Relaxed structures from a DFT study of gaseous SOBr2; name: thionyl bromide

They can include metastable forms and fragments. An ion may have rearranged or come apart. Learned potentials proposed many of the starting structures.

The neutral form of SOBr2 (2 Br, 1 O and 1 S atoms, singlet), relaxed in ωB97X-D3(BJ):
4
pbc="F F F"
S -0.186 0.028 0.627
O 1.035 0.734 0.912
Br -1.198 1.075 -1.063
Br 0.348 -1.837 -0.475

The cation of SOBr2 (2 Br, 1 O and 1 S atoms, charge +1, doublet), relaxed in ωB97X-D3(BJ):
4
pbc="F F F"
S 0.016 -0.129 0.433
O -0.992 -1.145 0.444
Br -0.698 1.818 -0.044
Br 1.675 -0.544 -0.832

The anion of SOBr2 (2 Br, 1 O and 1 S atoms, charge -1, doublet), relaxed in ωB97X-D3(BJ):
4
pbc="F F F"
S -0.093 -0.062 -0.063
O 0.957 0.646 0.667
Br -1.606 1.878 -0.723
Br 0.743 -2.462 0.119
